Relaxed structures: Fm-3m NiSi2(111) on Pc Ag2ZnSiS4(010)

4 cells of NiSi2(111) on 1 of Ag2ZnSiS4(010), with [1-21] along [100]; the film is strained by +3.4% and −2.8% in the plane and +0.0% along its normal. The learned potential PET-MAD placed the film on the substrate, for up to three pairs of terminations. DFT then relaxed up to 6 Å on each side of the interface, with the rest of the substrate held and the rest of the film rigid, and the same atoms of each slab alone.

The interface (12 Ag, 16 Ni, 24 S, 38 Si and 6 Zn atoms), relaxed in r2SCAN+rVV10:
96
Lattice="6.4021 0 0 -0.0649 7.8577 0 0 0 44.8" pbc="T T F"
S 3.693 6.219 7.159
S 4.041 1.838 7.483
Ag 5.93 5.83 8.038
S 1.083 0.064 8.085
Zn 6.156 1.883 8.223
Si 3.239 0.031 8.298
Ag 3.35 4.118 8.511
S 0.747 3.829 8.856
Ag -0.065 7.834 10.439
S 3.788 7.838 10.385
Si 0.008 3.986 10.862
S 4.279 4.074 10.931
Zn 3.191 5.993 11.637
Ag 3.086 1.981 11.696
S 0.851 5.757 11.686
S 0.596 2.172 11.831
S 3.778 6.128 13.908
Ag 6.261 5.905 14.042
S 4.054 1.79 14.065
Zn 6.378 2.027 14.081
S 1.091 0.139 14.833
Si 3.217 0.037 14.932
Ag 3.169 3.929 15.136
S 0.648 3.872 15.308
S 3.817 7.801 16.959
Ag 0 0 17.131
Si -0.017 3.966 17.335
S 4.26 4.068 17.434
Ag 3.092 1.976 18.225
S 0.821 5.719 18.202
Zn 3.145 5.955 18.186
S 0.61 2.199 18.359
S 3.793 6.116 20.42
S 4.061 1.742 20.594
Zn 6.376 2 20.601
Ag 6.266 5.861 20.586
S 1.093 0.112 21.322
Ag 3.185 3.923 21.53
Si 3.154 7.857 21.492
S 0.674 3.834 21.834
Ag 6.231 7.612 23.538
S 3.719 7.689 23.542
Si 6.338 3.816 23.829
S 4.226 3.973 23.855
S 0.615 1.982 24.738
S 0.794 5.596 24.745
Ag 3.419 1.853 25.138
Zn 3.437 5.822 25.161
Si 0.002 1.836 26.938
Si 0 5.724 26.916
Si 3.058 7.726 26.915
Si 3.086 3.727 26.994
Ni 4.173 5.738 27.532
Ni 4.209 1.793 27.673
Ni 0.943 7.713 27.736
Ni 0.984 3.786 27.823
Si 2.017 1.816 28.45
Si 5.186 3.784 28.361
Si 2.005 5.766 28.427
Si 5.148 7.694 28.367
Si 4.122 5.733 29.916
Si 4.148 1.788 29.972
Si 0.93 3.763 30.048
Si 0.893 7.695 29.993
Ni 1.981 1.795 30.786
Ni 5.138 3.776 30.752
Ni 1.959 5.746 30.769
Ni 5.116 7.687 30.757
Si 6.192 1.81 31.515
Si 2.984 3.779 31.541
Si 6.166 5.741 31.519
Si 2.954 7.706 31.546
Si 1.906 1.809 33.096
Si 5.091 3.773 33.096
Si 1.874 5.737 33.096
Si 5.059 7.702 33.096
Ni 6.138 1.814 33.848
Ni 2.921 3.779 33.848
Ni 6.106 5.743 33.848
Ni 2.889 7.708 33.848
Si 3.974 1.821 34.643
Si 0.756 3.785 34.643
Si 3.941 5.75 34.643
Si 0.724 7.714 34.643
Si 6.161 1.805 36.207
Si 2.944 3.769 36.207
Si 6.128 5.734 36.207
Si 2.911 7.698 36.207
Ni 3.991 1.81 36.927
Ni 0.773 3.775 36.927
Ni 3.958 5.739 36.927
Ni 0.741 7.704 36.927
Si 1.826 1.817 37.687
Si 5.011 3.781 37.687
Si 1.794 5.746 37.687
Si 4.979 7.71 37.687

The strained slab of Fm-3m NiSi2(111) alone (16 Ni and 32 Si atoms), relaxed in r2SCAN+rVV10:
48
Lattice="6.4021 0 0 -0.0649 7.8577 0 0 0 24" pbc="T T F"
Si 0 1.779 6.657
Si 3.185 3.743 6.657
Si -0.032 5.708 6.657
Si 3.152 7.672 6.657
Ni 4.236 1.787 7.389
Ni 1.019 3.751 7.389
Ni 4.204 5.715 7.389
Ni 0.987 7.68 7.389
Si 2.062 1.793 8.077
Si 5.247 3.758 8.077
Si 2.03 5.722 8.077
Si 5.215 7.687 8.077
Si 4.215 1.78 9.659
Si 0.998 3.744 9.659
Si 4.182 5.709 9.659
Si 0.965 7.673 9.659
Ni 2.048 1.786 10.447
Ni 5.233 3.75 10.447
Ni 2.016 5.714 10.447
Ni 5.2 7.679 10.447
Si 6.278 1.793 11.212
Si 3.061 3.758 11.212
Si 6.246 5.722 11.212
Si 3.029 7.686 11.212
Si 2.015 1.788 12.777
Si 5.199 3.752 12.777
Si 1.982 5.717 12.777
Si 5.167 7.681 12.777
Ni 6.247 1.793 13.529
Ni 3.03 3.758 13.529
Ni 6.215 5.722 13.529
Ni 2.997 7.687 13.529
Si 4.082 1.8 14.325
Si 0.865 3.764 14.325
Si 4.05 5.729 14.325
Si 0.832 7.693 14.325
Si 6.269 1.784 15.889
Si 3.052 3.748 15.889
Si 6.237 5.713 15.889
Si 3.02 7.677 15.889
Ni 4.099 1.79 16.609
Ni 0.882 3.754 16.609
Ni 4.067 5.718 16.609
Ni 0.849 7.683 16.609
Si 1.935 1.796 17.369
Si 5.12 3.76 17.369
Si 1.902 5.725 17.369
Si 5.087 7.689 17.369
